Relaxed structures from a DFT study of a Si dangling bond (backed by two N and one O) near the interface of Si2N2O on Si(001)

They can include metastable forms and reference structures, such as a clean host or a free molecule. Learned potentials proposed many of the starting structures, and made any amorphous part.

A reaction's end (H9N50O26Si161, net moment 1 μB), relaxed in r2SCAN:
246
Lattice="11.5491 0 0 0 11.5491 0 -0.0578 0.2343 28.0609" pbc="T T T"
O 7.35 7.468 0.11
N 11.328 0.216 0.172
N 3.504 3.333 0.361
Si 9.497 3.901 0.727
Si 6.538 11.478 0.677
Si 1.383 0.331 0.895
Si 5.103 3.695 0.931
Si 5.882 7.626 0.866
Si 1.365 7.767 0.908
Si 9.701 0.089 0.988
Si 10.479 7.805 0.994
Si 2.077 4.02 1.143
Si 1.9 9.807 2.04
Si 5.816 1.805 2.11
Si 9.623 5.866 2.079
Si 5.959 9.64 2.1
Si 5.581 5.708 2.19
Si 9.526 2.055 2.255
Si 9.757 9.67 2.257
Si 1.672 2.084 2.413
Si 1.922 5.98 2.365
Si 7.644 5.814 3.445
Si 3.898 9.756 3.381
Si 3.807 1.915 3.487
Si 7.625 1.987 3.594
Si 11.474 5.776 3.599
Si 7.784 9.615 3.571
Si 0.094 9.748 3.618
Si 11.361 2.041 3.744
Si 3.824 5.929 3.693
Si 3.828 0.045 4.887
Si 3.832 3.881 4.87
Si 7.671 3.938 4.896
Si 7.682 7.702 4.914
Si 11.534 7.766 4.919
Si 3.866 7.897 4.918
Si 7.697 11.579 4.912
Si 11.512 0.075 5.014
Si 11.475 3.948 5.049
Si 5.743 3.94 6.249
Si 1.926 0.074 6.297
Si 5.757 0.063 6.257
Si 1.927 3.897 6.271
Si 9.541 3.939 6.337
Si 1.924 7.788 6.274
Si 5.769 7.804 6.301
Si 9.604 7.751 6.298
Si 9.578 11.597 6.336
Si 5.762 2.013 7.608
Si 1.939 5.83 7.613
Si 5.735 5.844 7.638
Si 1.922 2.001 7.652
Si 9.58 1.998 7.666
Si 9.587 5.843 7.691
Si 1.898 9.701 7.657
Si 5.762 9.726 7.665
Si 9.576 9.678 7.686
Si 3.848 2.03 8.992
Si 7.656 2.011 9.014
Si 11.529 2.006 8.996
Si 0.011 5.806 8.983
Si 3.823 5.823 9.015
Si 7.649 5.838 9.029
Si -0.019 9.695 9.022
Si 3.83 9.72 9.021
Si 7.657 9.725 9.056
Si 0.005 7.727 10.324
Si 3.826 7.76 10.333
Si -0.017 0.1 10.363
Si 3.838 0.134 10.364
Si 7.66 0.124 10.408
Si -0.005 3.905 10.398
Si 3.818 3.911 10.417
Si 7.662 3.907 10.414
Si 7.644 7.769 10.361
Si 9.614 7.735 11.637
Si 9.614 0.114 11.727
Si 1.915 0.175 11.72
Si 5.72 7.732 11.711
Si 1.918 7.766 11.696
Si 5.726 0.137 11.772
Si 1.896 3.907 11.815
Si 5.734 3.89 11.793
Si 9.612 3.901 11.763
Si 9.626 9.664 12.946
Si 1.908 9.754 12.95
Si 5.695 9.686 12.986
Si 5.748 5.823 13.119
Si 1.924 5.879 13.117
Si 9.575 5.867 13.059
Si 9.656 1.99 13.178
Si 1.891 2.007 13.262
Si 5.719 2.02 13.255
Si 7.668 9.558 14.204
Si 3.773 9.707 14.338
Si 0.003 9.84 14.274
Si 11.493 6 14.389
Si 7.732 1.953 14.527
Si 3.853 5.805 14.515
Si 7.678 5.789 14.473
Si 3.79 1.995 14.711
Si 11.518 2.051 14.689
Si 7.659 11.385 15.593
Si 3.778 7.812 15.718
Si 7.6 7.766 15.731
Si -0.015 8.011 15.659
Si -0.003 4.199 15.849
Si 7.816 3.901 15.907
Si 3.799 11.45 15.91
Si 11.44 11.508 15.937
Si 3.81 4.008 16.097
Si 9.563 8.257 16.893
Si 5.849 10.708 16.9
Si 1.854 7.869 17.078
Si 5.651 8.187 17.061
Si 5.902 3.679 17.243
Si 9.368 11.155 17.166
Si 9.73 4.438 17.318
Si 1.794 4.643 17.328
Si 1.827 11.109 17.252
O 9.288 1.04 18.003
N 1.678 6.306 18.028
N 1.905 9.448 17.977
N 9.107 9.622 18.043
N 6.102 2.211 18.28
H 10.072 3.387 18.298
Si 9.751 6.609 18.436
O 5.3 7.274 18.423
O 1.482 3.507 18.495
N 1.93 0.659 18.6
N 6.313 4.708 18.634
Si 6.167 0.512 18.732
N 8.233 7.196 19.037
Si 1.726 2.203 19.417
Si 5.484 5.985 19.417
Si 8.858 1.476 19.499
Si 6.664 3.285 19.527
Si 8.292 8.873 19.458
N 11.003 7.043 19.643
N 4.864 11.226 19.606
Si 3.32 0.348 19.703
Si 1.102 6.553 19.679
Si 1.659 9.456 19.68
N 7.511 0.482 19.875
N 3.376 2.055 19.949
H 7.932 6.691 19.867
O 6.809 9.394 19.933
N 8.26 3.032 19.991
N 4.083 5.138 19.978
O 0.081 9.661 20.028
N 2.099 7.907 20.336
O 10.138 1.139 20.438
Si 4.114 3.418 20.648
N 2.525 10.629 20.6
Si 10.837 8.412 20.708
Si 5.511 10.027 20.749
N 1.312 5.31 20.791
O 6.224 6.488 20.828
N 0.819 2.461 20.942
O 5.706 3.141 20.85
N 9.22 8.8 20.925
Si 2.982 5.468 21.235
O 8.813 5.575 21.335
H 9.779 5.624 21.364
N 4.717 8.611 21.44
Si 7.51 0.344 21.592
Si 10.858 2.018 21.597
Si 8.447 3.348 21.725
O 10.095 3.452 21.801
Si 1.333 3.884 21.784
Si 3.068 8.127 21.802
N 3.05 3.875 21.866
N 6.043 11.135 21.99
Si 5.885 7.462 22.103
H 8.504 5.966 22.17
O 11.502 8.166 22.177
Si 2.429 10.772 22.274
N 8.721 10.97 22.342
N 8.072 1.763 22.483
N 3.056 6.577 22.51
Si 8.681 9.292 22.473
N 7.182 8.438 22.748
O 3.626 11.708 22.726
O 1.086 11.419 22.842
N 2.57 9.249 22.981
Si 5.147 0.316 23.221
N 10.764 1.39 23.229
Si 9.14 0.709 23.415
N 5.182 2.027 23.386
H 6.051 2.543 23.357
N 0.813 4.255 23.445
N 5.378 6.391 23.471
Si 11.087 8.056 23.743
H 6.854 8.697 23.68
Si 0.823 1.069 23.901
O 7.949 6.03 23.884
N 10.516 6.473 23.932
N 9.724 9.106 23.913
N 2.213 2.11 23.961
Si 3.769 5.968 23.988
Si 3.89 2.6 24.301
N 3.503 4.306 24.434
Si 11.321 5.085 24.438
Si 6.511 5.953 24.621
Si 2.18 9.348 24.636
Si 1.902 3.66 24.663
N 0.868 8.199 24.838
N 5.407 11.347 24.82
Si 9.214 5.916 24.858
N 8.518 11.551 24.911
N 9.878 4.331 25.03
H 1.756 10.677 24.956
H 5.215 10.4 25.122
O 6.542 4.459 25.24
Si 9.209 10.024 25.28
N 3.199 6.774 25.41
O 0.582 0.715 25.47
O 3.45 9.288 25.722
O 6.443 7.107 25.775
N 0.644 5.541 25.894
Si 1.503 6.979 25.881
N 4.132 2.073 25.973
Si 5.417 0.963 26.074
O 8.087 9.177 26.117
N 6.863 1.942 26.152
N 9.793 1.718 26.327
N 1.639 3.249 26.334
O 8.915 6.667 26.261
O 10.426 10.475 26.272
Si 8.255 0.963 26.372
Si 10.982 0.463 26.547
Si 9.764 3.409 26.459
Si 6.875 3.607 26.608
Si 7.701 7.697 26.617
Si 3.546 7.942 26.645
Si 2.945 2.434 27.146
Si 0.794 4.417 27.264
N 8.372 3.869 27.371
N 1.986 7.677 27.39
O 5.443 11.646 27.464
O 5.789 4.23 27.591
H 10.017 8.188 27.644
N 10.791 3.959 27.707
O 4.716 8.023 27.722
O 2.405 1.016 27.79
N 8.14 0.273 28.009

A reaction's end (H9N50O26Si161, net moment 1 μB), relaxed in r2SCAN:
246
Lattice="11.5491 0 0 0 11.5491 0 -0.0578 0.2343 28.0609" pbc="T T T"
N 11.335 0.219 0.18
O 7.352 7.511 0.157
N 3.505 3.335 0.362
Si 9.499 3.924 0.745
Si 6.529 11.488 0.678
Si 1.39 0.335 0.899
Si 5.102 3.707 0.927
Si 5.871 7.649 0.892
Si 1.368 7.774 0.917
Si 9.702 0.101 0.996
Si 10.483 7.821 1.008
Si 2.081 4.025 1.145
Si 1.901 9.813 2.049
Si 5.814 1.816 2.107
Si 9.621 5.884 2.092
Si 5.948 9.659 2.115
Si 5.577 5.716 2.195
Si 9.53 2.066 2.259
Si 9.756 9.682 2.268
Si 1.674 2.09 2.415
Si 1.922 5.983 2.37
Si 3.892 9.765 3.393
Si 3.808 1.922 3.487
Si 7.638 5.821 3.451
Si 7.624 1.991 3.592
Si 11.473 5.781 3.604
Si 7.78 9.624 3.576
Si 0.094 9.754 3.626
Si 11.363 2.045 3.747
Si 3.822 5.931 3.7
Si 3.825 0.054 4.892
Si 3.83 3.882 4.873
Si 7.667 3.94 4.896
Si 7.677 7.708 4.917
Si 11.533 7.77 4.923
Si 3.863 7.9 4.922
Si 7.695 11.586 4.915
Si 11.511 0.08 5.019
Si 11.474 3.95 5.052
Si 1.924 0.076 6.302
Si 5.754 0.065 6.259
Si 1.925 3.895 6.273
Si 5.74 3.938 6.25
Si 9.537 3.937 6.336
Si 1.922 7.788 6.278
Si 5.765 7.804 6.304
Si 9.6 7.751 6.298
Si 9.575 11.598 6.336
Si 5.758 2.012 7.611
Si 1.936 5.827 7.612
Si 5.731 5.841 7.637
Si 1.918 2 7.656
Si 9.575 1.998 7.666
Si 9.582 5.84 7.688
Si 1.896 9.701 7.658
Si 5.758 9.727 7.665
Si 9.572 9.678 7.684
Si 3.844 2.023 8.995
Si 7.652 2.007 9.014
Si 11.524 2.001 8.995
Si 0.006 5.799 8.978
Si 3.819 5.815 9.012
Si 7.646 5.832 9.026
Si 3.826 9.716 9.021
Si 11.525 9.691 9.019
Si 7.654 9.722 9.054
Si 0 7.72 10.315
Si 3.822 7.752 10.327
Si 3.832 0.126 10.366
Si 7.655 0.119 10.407
Si 11.525 0.094 10.361
Si -0.011 3.898 10.395
Si 3.813 3.903 10.417
Si 7.657 3.902 10.412
Si 7.639 7.763 10.354
Si 9.609 7.725 11.627
Si 9.609 0.104 11.725
Si 1.906 0.163 11.719
Si 5.715 7.72 11.703
Si 1.913 7.755 11.685
Si 5.723 0.126 11.773
Si 1.888 3.896 11.811
Si 5.73 3.879 11.791
Si 9.608 3.891 11.76
Si 9.62 9.65 12.938
Si 1.898 9.737 12.942
Si 5.688 9.67 12.979
Si 5.743 5.812 13.113
Si 1.916 5.87 13.107
Si 9.57 5.858 13.051
Si 9.652 1.979 13.176
Si 1.883 1.995 13.258
Si 5.716 2.008 13.255
Si 7.662 9.53 14.193
Si 3.762 9.694 14.326
Si -0.006 9.814 14.268
Si 11.488 5.991 14.38
Si 7.73 1.934 14.526
Si 3.843 5.799 14.501
Si 7.676 5.769 14.463
Si 3.782 1.985 14.704
Si 11.511 2.037 14.689
Si 7.651 11.355 15.577
Si 7.593 7.74 15.725
Si 3.762 7.802 15.707
Si -0.032 7.991 15.664
Si -0.006 4.193 15.84
Si 7.822 3.886 15.901
Si 3.787 11.437 15.897
Si 11.433 11.481 15.924
Si 3.8 4.006 16.08
Si 9.547 8.205 16.911
Si 5.835 10.681 16.874
Si 5.638 8.169 17.042
Si 1.844 7.864 17.078
Si 9.36 11.096 17.142
Si 5.891 3.673 17.213
Si 1.817 11.097 17.243
Si 9.738 4.415 17.323
Si 1.79 4.651 17.317
O 9.295 0.998 17.954
N 1.677 6.306 18.031
N 1.897 9.442 17.976
N 9.092 9.579 18.047
N 6.085 2.186 18.228
H 10.103 3.337 18.266
O 5.299 7.255 18.402
O 1.479 3.509 18.475
Si 9.761 6.575 18.477
N 1.92 0.655 18.584
N 6.3 4.692 18.619
Si 6.152 0.489 18.694
N 8.256 7.15 19.113
Si 8.853 1.429 19.438
Si 1.724 2.204 19.391
Si 5.489 5.98 19.415
Si 6.639 3.251 19.48
Si 8.286 8.85 19.482
N 4.851 11.215 19.58
Si 3.31 0.344 19.688
Si 1.108 6.556 19.688
N 11.012 7.048 19.656
Si 1.651 9.456 19.681
N 7.511 0.438 19.828
N 3.364 2.051 19.932
N 8.252 2.989 19.896
H 7.911 6.665 19.938
O 6.795 9.375 19.925
N 4.102 5.126 19.991
O 0.075 9.659 20.033
N 2.101 7.912 20.342
O 10.136 1.141 20.393
Si 4.113 3.402 20.641
N 2.515 10.635 20.596
Si 10.834 8.411 20.725
Si 5.498 10.024 20.735
O 5.694 3.063 20.801
N 1.337 5.312 20.789
O 6.209 6.543 20.809
N 0.821 2.477 20.914
N 9.219 8.825 20.947
Si 3.002 5.463 21.244
N 4.707 8.627 21.449
Si 10.86 2.034 21.537
Si 7.501 0.329 21.552
Si 8.46 3.257 21.591
O 10.066 3.462 21.744
Si 1.339 3.89 21.777
Si 3.066 8.134 21.809
N 3.057 3.864 21.869
O 7.648 4.568 21.983
N 6.024 11.153 21.96
Si 5.891 7.488 22.109
O -0.039 8.188 22.192
Si 2.426 10.779 22.27
N 8.005 1.789 22.381
N 8.702 11.018 22.378
N 3.069 6.58 22.514
Si 8.68 9.333 22.493
H 7.982 5.209 22.631
N 7.166 8.495 22.747
O 3.617 11.726 22.716
O 1.082 11.427 22.843
N 2.57 9.261 22.988
Si 5.142 0.337 23.202
N 10.78 1.387 23.158
H 6.021 2.591 23.27
N 5.178 2.047 23.382
N 0.797 4.252 23.437
Si 9.075 0.819 23.453
N 5.392 6.428 23.497
H 6.798 8.805 23.648
Si 11.091 8.087 23.756
Si 0.832 1.09 23.887
N 9.726 9.133 23.925
N 2.213 2.128 23.963
Si 3.781 5.989 23.998
O 7.965 6.152 23.965
N 10.53 6.508 23.971
H 9.237 2.278 24.27
Si 3.889 2.621 24.299
N 3.498 4.327 24.439
Si 11.322 5.105 24.432
Si 2.186 9.373 24.646
Si 1.894 3.68 24.669
Si 6.513 6.005 24.666
N 5.403 11.37 24.803
Si 9.238 5.975 24.916
N 0.874 8.227 24.855
N 8.492 11.56 24.937
H 1.772 10.709 24.957
N 9.878 4.371 25.058
H 5.213 10.424 25.106
O 6.568 4.493 25.243
Si 9.201 10.044 25.289
O 0.545 0.745 25.446
N 3.209 6.798 25.417
O 3.45 9.313 25.739
O 6.433 7.125 25.846
N 0.674 5.541 25.881
Si 1.512 6.995 25.883
N 4.13 2.085 25.969
Si 5.419 0.98 26.066
O 8.091 9.191 26.138
N 6.862 1.965 26.165
N 1.633 3.247 26.338
O 8.926 6.693 26.332
O 10.422 10.492 26.282
Si 8.247 0.976 26.392
N 9.79 1.738 26.384
Si 9.762 3.435 26.485
Si 10.981 0.474 26.557
Si 6.878 3.632 26.614
Si 7.704 7.724 26.665
Si 3.548 7.963 26.658
Si 2.944 2.438 27.145
Si 0.802 4.427 27.266
N 8.369 3.892 27.391
N 1.987 7.685 27.399
O 5.449 11.653 27.452
O 5.78 4.253 27.585
N 10.794 3.995 27.721
O 4.707 8.049 27.747
H 10.028 8.221 27.659
O 2.407 1.016 27.787
N 8.134 0.283 28.026

A reaction's end (H9N50O26Si161, net moment 1 μB), relaxed in r2SCAN:
246
Lattice="11.5491 0 0 0 11.5491 0 -0.0578 0.2343 28.0609" pbc="T T T"
O 7.35 7.468 0.11
N 11.328 0.216 0.172
N 3.505 3.333 0.361
Si 9.497 3.901 0.727
Si 6.538 11.478 0.677
Si 1.383 0.331 0.895
Si 5.103 3.695 0.931
Si 5.882 7.627 0.866
Si 1.366 7.767 0.908
Si 9.702 0.089 0.988
Si 10.479 7.805 0.994
Si 2.078 4.02 1.143
Si 1.9 9.807 2.04
Si 5.816 1.805 2.11
Si 9.623 5.866 2.079
Si 5.959 9.64 2.1
Si 5.581 5.708 2.19
Si 9.526 2.054 2.255
Si 9.757 9.669 2.256
Si 1.672 2.084 2.413
Si 1.922 5.98 2.365
Si 7.644 5.814 3.445
Si 3.898 9.756 3.381
Si 3.807 1.915 3.487
Si 7.625 1.987 3.595
Si 11.474 5.776 3.599
Si 7.784 9.615 3.571
Si 0.094 9.748 3.618
Si 11.361 2.042 3.744
Si 3.824 5.929 3.693
Si 3.828 0.045 4.887
Si 3.832 3.881 4.87
Si 7.671 3.938 4.896
Si 7.682 7.703 4.914
Si 11.534 7.766 4.919
Si 3.866 7.897 4.918
Si 7.697 11.579 4.912
Si 11.512 0.075 5.014
Si 11.475 3.948 5.049
Si 5.743 3.94 6.249
Si 1.926 0.074 6.297
Si 5.757 0.063 6.257
Si 1.927 3.898 6.271
Si 9.541 3.939 6.337
Si 1.924 7.788 6.274
Si 5.769 7.804 6.301
Si 9.604 7.752 6.298
Si 9.578 11.597 6.336
Si 5.762 2.013 7.608
Si 1.939 5.83 7.613
Si 5.735 5.844 7.638
Si 1.922 2.001 7.652
Si 9.58 1.999 7.666
Si 9.587 5.843 7.691
Si 1.898 9.702 7.658
Si 5.762 9.727 7.665
Si 9.576 9.678 7.687
Si 3.848 2.03 8.992
Si 7.656 2.012 9.014
Si 11.529 2.006 8.996
Si 0.011 5.806 8.983
Si 3.823 5.824 9.015
Si 7.649 5.839 9.029
Si -0.02 9.696 9.022
Si 3.83 9.72 9.021
Si 7.657 9.726 9.056
Si 0.005 7.727 10.324
Si 3.826 7.76 10.333
Si -0.018 0.101 10.363
Si 3.838 0.134 10.364
Si 7.66 0.125 10.408
Si -0.005 3.905 10.398
Si 3.818 3.912 10.417
Si 7.662 3.908 10.414
Si 7.644 7.769 10.361
Si 9.614 7.736 11.638
Si 9.614 0.115 11.727
Si 1.914 0.175 11.72
Si 5.72 7.732 11.711
Si 1.918 7.766 11.696
Si 5.726 0.137 11.772
Si 1.895 3.907 11.815
Si 5.734 3.89 11.793
Si 9.612 3.901 11.763
Si 9.626 9.665 12.946
Si 5.695 9.686 12.986
Si 1.908 9.754 12.95
Si 5.747 5.823 13.119
Si 1.924 5.879 13.117
Si 9.574 5.867 13.06
Si 9.656 1.99 13.178
Si 1.891 2.007 13.262
Si 5.719 2.02 13.255
Si 7.668 9.559 14.204
Si 3.773 9.707 14.338
Si 0.003 9.84 14.275
Si 11.493 6 14.389
Si 7.731 1.954 14.527
Si 3.853 5.806 14.515
Si 7.678 5.789 14.473
Si 3.789 1.995 14.712
Si 11.517 2.051 14.689
Si 7.659 11.386 15.593
Si 3.778 7.812 15.718
Si 7.6 7.767 15.731
Si -0.016 8.011 15.659
Si -0.003 4.199 15.849
Si 7.816 3.901 15.907
Si 3.799 11.45 15.91
Si 11.439 11.508 15.937
Si 3.81 4.009 16.097
Si 9.562 8.258 16.893
Si 5.849 10.709 16.9
Si 1.854 7.869 17.078
Si 5.65 8.188 17.062
Si 5.902 3.679 17.244
Si 9.368 11.155 17.166
Si 9.73 4.438 17.317
Si 1.794 4.643 17.328
Si 1.826 11.109 17.252
O 9.288 1.041 18.003
N 1.678 6.306 18.028
N 1.904 9.448 17.977
N 9.107 9.623 18.043
N 6.102 2.211 18.28
H 10.071 3.387 18.299
Si 9.751 6.609 18.435
O 5.299 7.274 18.423
O 1.481 3.507 18.495
N 1.93 0.659 18.6
N 6.313 4.709 18.634
Si 6.167 0.512 18.732
N 8.234 7.196 19.037
Si 1.726 2.203 19.417
Si 5.484 5.985 19.417
Si 8.858 1.477 19.499
Si 6.664 3.286 19.527
Si 8.292 8.873 19.458
N 11.003 7.043 19.643
N 4.864 11.226 19.606
Si 3.319 0.348 19.703
Si 1.102 6.553 19.679
Si 1.659 9.456 19.68
N 7.511 0.482 19.875
N 3.376 2.055 19.949
H 7.931 6.691 19.866
O 6.809 9.394 19.933
N 8.26 3.032 19.991
N 4.083 5.138 19.978
O 0.081 9.661 20.029
N 2.099 7.907 20.336
O 10.138 1.14 20.438
Si 4.114 3.418 20.648
N 2.525 10.629 20.6
Si 10.837 8.412 20.708
Si 5.511 10.027 20.749
O 5.705 3.141 20.85
N 1.312 5.311 20.791
O 6.225 6.489 20.827
N 0.819 2.462 20.942
N 9.22 8.8 20.926
Si 2.982 5.468 21.235
O 8.814 5.574 21.337
H 9.78 5.618 21.365
N 4.717 8.611 21.44
Si 7.51 0.344 21.592
Si 10.858 2.018 21.597
Si 8.446 3.348 21.725
O 10.094 3.452 21.801
Si 1.333 3.884 21.784
Si 3.068 8.127 21.802
N 3.05 3.875 21.866
N 6.043 11.135 21.989
Si 5.885 7.463 22.103
H 8.509 5.964 22.174
O 11.502 8.165 22.177
Si 2.429 10.772 22.274
N 8.721 10.97 22.341
N 8.072 1.763 22.482
N 3.056 6.577 22.51
Si 8.681 9.292 22.473
N 7.182 8.439 22.748
O 3.627 11.708 22.726
O 1.086 11.419 22.842
N 2.57 9.249 22.98
Si 5.148 0.316 23.221
N 10.764 1.391 23.229
Si 9.14 0.709 23.415
N 5.182 2.026 23.386
H 6.051 2.543 23.355
N 0.813 4.255 23.445
N 5.378 6.39 23.471
Si 11.087 8.056 23.743
H 6.854 8.697 23.68
Si 0.823 1.069 23.901
O 7.949 6.031 23.885
N 10.516 6.472 23.933
N 9.724 9.106 23.913
N 2.213 2.11 23.961
Si 3.769 5.968 23.988
Si 3.89 2.599 24.301
N 3.504 4.306 24.434
Si 11.321 5.085 24.438
Si 6.511 5.954 24.621
Si 2.18 9.348 24.636
Si 1.902 3.66 24.663
N 0.868 8.198 24.838
N 5.407 11.346 24.82
Si 9.214 5.915 24.858
N 8.518 11.55 24.91
N 9.878 4.331 25.031
H 1.755 10.676 24.956
H 5.213 10.4 25.122
O 6.542 4.46 25.24
Si 9.21 10.023 25.28
N 3.199 6.774 25.41
O 0.583 0.715 25.47
O 3.45 9.288 25.722
O 6.443 7.108 25.774
N 0.644 5.541 25.895
Si 1.503 6.979 25.881
N 4.133 2.073 25.973
Si 5.417 0.963 26.074
O 8.088 9.177 26.117
N 6.863 1.942 26.151
N 9.793 1.718 26.327
N 1.639 3.248 26.334
O 8.914 6.666 26.262
O 10.427 10.475 26.272
Si 8.255 0.963 26.372
Si 10.983 0.462 26.547
Si 9.764 3.408 26.459
Si 6.875 3.607 26.609
Si 7.702 7.697 26.617
Si 3.546 7.942 26.644
Si 2.945 2.434 27.146
Si 0.794 4.416 27.264
N 8.372 3.868 27.371
N 1.986 7.677 27.39
O 5.443 11.646 27.464
O 5.789 4.229 27.592
H 10.018 8.188 27.644
N 10.791 3.958 27.707
O 4.716 8.024 27.722
O 2.406 1.016 27.79
N 8.14 0.273 28.009

A reaction's end (H9N50O26Si161, net moment 1 μB), relaxed in r2SCAN:
246
Lattice="11.5491 0 0 0 11.5491 0 -0.0578 0.2343 28.0609" pbc="T T T"
N 11.324 0.243 0.167
O 7.365 7.563 0.166
N 3.499 3.339 0.36
Si 9.493 3.922 0.726
Si 6.537 11.502 0.671
Si 1.379 0.34 0.893
Si 5.099 3.712 0.918
Si 5.877 7.667 0.896
Si 1.361 7.775 0.92
Si 9.698 0.11 0.981
Si 10.479 7.825 1.008
Si 2.073 4.029 1.14
Si 1.894 9.817 2.044
Si 5.815 1.825 2.103
Si 9.621 5.881 2.082
Si 5.95 9.675 2.116
Si 5.585 5.722 2.186
Si 9.526 2.071 2.252
Si 9.753 9.691 2.259
Si 1.67 2.092 2.412
Si 1.921 5.984 2.369
Si 7.643 5.82 3.447
Si 3.889 9.773 3.388
Si 3.807 1.924 3.482
Si 7.624 1.996 3.591
Si 11.472 5.78 3.6
Si 7.782 9.629 3.575
Si 0.09 9.757 3.621
Si 11.359 2.046 3.743
Si 3.827 5.933 3.691
Si 7.697 0.04 4.914
Si 3.824 0.057 4.89
Si 3.833 3.885 4.868
Si 7.67 3.942 4.896
Si 7.68 7.71 4.912
Si 11.532 7.771 4.917
Si 3.865 7.902 4.915
Si 11.511 0.082 5.017
Si 11.474 3.95 5.049
Si 5.742 3.937 6.248
Si 1.924 0.077 6.299
Si 5.755 0.064 6.257
Si 1.927 3.895 6.269
Si 9.54 3.936 6.336
Si 1.923 7.787 6.271
Si 5.767 7.804 6.299
Si 9.602 7.751 6.296
Si 9.577 11.598 6.337
Si 5.761 2.01 7.61
Si 1.939 5.826 7.609
Si 5.734 5.841 7.635
Si 1.921 2 7.654
Si 9.58 1.996 7.667
Si 9.586 5.84 7.688
Si 1.899 9.699 7.654
Si 5.762 9.725 7.662
Si 9.575 9.676 7.683
Si 3.847 2.019 8.994
Si 7.656 2.003 9.014
Si 11.529 1.998 8.996
Si 0.011 5.796 8.978
Si 3.822 5.812 9.011
Si 7.649 5.829 9.025
Si -0.019 9.688 9.018
Si 3.83 9.711 9.018
Si 7.657 9.718 9.053
Si 0.006 7.717 10.316
Si 3.827 7.748 10.326
Si -0.017 0.089 10.361
Si 3.837 0.121 10.366
Si 7.661 0.114 10.407
Si -0.004 3.895 10.396
Si 3.819 3.899 10.416
Si 7.662 3.898 10.412
Si 7.644 7.759 10.354
Si 9.615 7.719 11.628
Si 9.615 0.098 11.726
Si 1.913 0.156 11.722
Si 1.919 7.749 11.686
Si 5.721 7.714 11.704
Si 5.729 0.119 11.772
Si 1.895 3.89 11.812
Si 5.735 3.872 11.79
Si 9.613 3.885 11.761
Si 9.626 9.643 12.94
Si 1.907 9.729 12.947
Si 5.696 9.664 12.981
Si 5.749 5.805 13.113
Si 1.925 5.863 13.109
Si 9.578 5.852 13.052
Si 9.659 1.973 13.176
Si 1.892 1.988 13.261
Si 5.724 2.001 13.255
Si 7.67 9.524 14.197
Si 3.773 9.687 14.331
Si 0.002 9.803 14.272
Si 11.496 5.98 14.382
Si 7.738 1.925 14.528
Si 3.852 5.791 14.504
Si 7.682 5.762 14.462
Si -0.03 2.026 14.69
Si 3.792 1.977 14.707
Si 7.662 11.347 15.584
Si 7.599 7.731 15.726
Si 3.775 7.793 15.712
Si -0.023 7.979 15.667
Si 0.006 4.181 15.842
Si 7.831 3.879 15.9
Si 3.8 11.43 15.902
Si 11.443 11.47 15.928
Si 3.811 3.997 16.085
Si 9.554 8.186 16.912
Si 5.848 10.673 16.883
Si 1.856 7.854 17.079
Si 5.649 8.16 17.052
Si 9.373 11.076 17.148
Si 5.905 3.669 17.218
Si 1.829 11.09 17.246
Si 9.748 4.399 17.322
Si 1.802 4.636 17.322
O 9.314 0.968 17.974
N 1.694 6.294 18.03
N 1.909 9.433 17.976
N 9.099 9.558 18.049
N 6.104 2.179 18.229
H 10.105 3.315 18.26
O 5.317 7.247 18.418
O 1.492 3.497 18.483
Si 9.768 6.556 18.479
N 1.932 0.647 18.588
N 6.323 4.682 18.629
Si 6.164 0.483 18.702
N 8.262 7.124 19.123
Si 1.736 2.192 19.402
Si 5.506 5.968 19.423
Si 8.876 1.408 19.456
Si 6.672 3.236 19.477
Si 8.297 8.828 19.483
N 11.026 7.032 19.65
N 4.863 11.207 19.587
Si 3.32 0.332 19.693
Si 1.122 6.544 19.685
Si 1.66 9.446 19.681
N 7.513 0.445 19.85
N 3.38 2.039 19.937
N 8.277 2.966 19.913
O 6.812 9.368 19.93
N 4.119 5.109 19.995
H 7.952 6.647 19.967
O 0.082 9.644 20.026
N 2.112 7.902 20.34
O 10.15 1.12 20.421
Si 4.128 3.388 20.649
N 2.522 10.625 20.599
Si 10.85 8.392 20.723
Si 5.516 10.022 20.741
O 5.72 3.052 20.8
N 1.35 5.301 20.785
O 6.212 6.511 20.843
N 0.833 2.459 20.925
N 9.233 8.79 20.944
Si 3.012 5.449 21.245
N 4.717 8.624 21.444
Si 7.499 0.344 21.571
Si 10.873 2.024 21.563
Si 8.493 3.242 21.613
O 10.093 3.464 21.725
Si 1.339 3.882 21.779
Si 3.076 8.127 21.807
N 3.059 3.849 21.866
O 7.793 4.614 22.025
N 6.028 11.157 21.974
Si 5.902 7.503 22.116
H 6.833 4.627 22.173
O -0.021 8.186 22.19
Si 2.422 10.775 22.274
N 8.717 10.991 22.328
N 8.051 1.787 22.455
N 3.086 6.571 22.511
Si 8.692 9.31 22.478
H 5.394 4.569 22.658
N 7.161 8.527 22.736
O 3.612 11.728 22.718
O 1.077 11.425 22.838
N 2.583 9.254 22.988
Si 5.132 0.327 23.214
N 10.757 1.419 23.202
Si 9.138 0.73 23.396
N 5.168 2.038 23.388
N 0.792 4.26 23.43
H 6.056 2.518 23.455
N 5.389 6.477 23.536
H 6.788 8.866 23.624
Si 11.102 8.092 23.753
Si 0.814 1.087 23.888
N 9.74 9.149 23.912
N 2.195 2.134 23.959
Si 3.771 5.992 24.012
O 7.945 6.26 23.999
N 10.53 6.524 23.974
Si 3.867 2.614 24.299
N 3.487 4.328 24.444
Si 11.3 5.107 24.416
Si 2.199 9.371 24.648
Si 1.877 3.689 24.673
Si 6.527 6.045 24.7
N 5.407 11.359 24.812
Si 9.219 5.999 24.899
N 0.88 8.235 24.857
H 1.799 10.714 24.942
N 8.516 11.585 24.895
N 9.85 4.385 25.031
H 5.228 10.413 25.122
O 6.569 4.512 25.231
Si 9.203 10.053 25.277
N 3.204 6.799 25.425
O 0.563 0.721 25.45
O 3.456 9.309 25.748
N 0.678 5.53 25.864
Si 1.504 6.993 25.883
O 6.407 7.127 25.91
N 4.122 2.083 25.967
Si 5.414 0.982 26.064
N 6.857 1.972 26.131
O 8.078 9.202 26.103
N 9.79 1.756 26.317
N 1.625 3.24 26.339
O 8.936 6.706 26.344
O 10.405 10.508 26.284
Si 8.252 0.998 26.36
Si 10.973 0.493 26.542
Si 9.752 3.449 26.451
Si 6.873 3.639 26.596
Si 7.712 7.737 26.671
Si 3.543 7.962 26.67
Si 2.938 2.437 27.146
Si 0.793 4.426 27.258
N 8.361 3.888 27.377
N 1.977 7.682 27.401
O 5.447 11.667 27.454
O 5.768 4.244 27.568
N 10.782 3.997 27.699
H 10.03 8.235 27.659
O 2.408 1.016 27.79
O 4.689 8.056 27.772
N 8.138 0.303 27.998
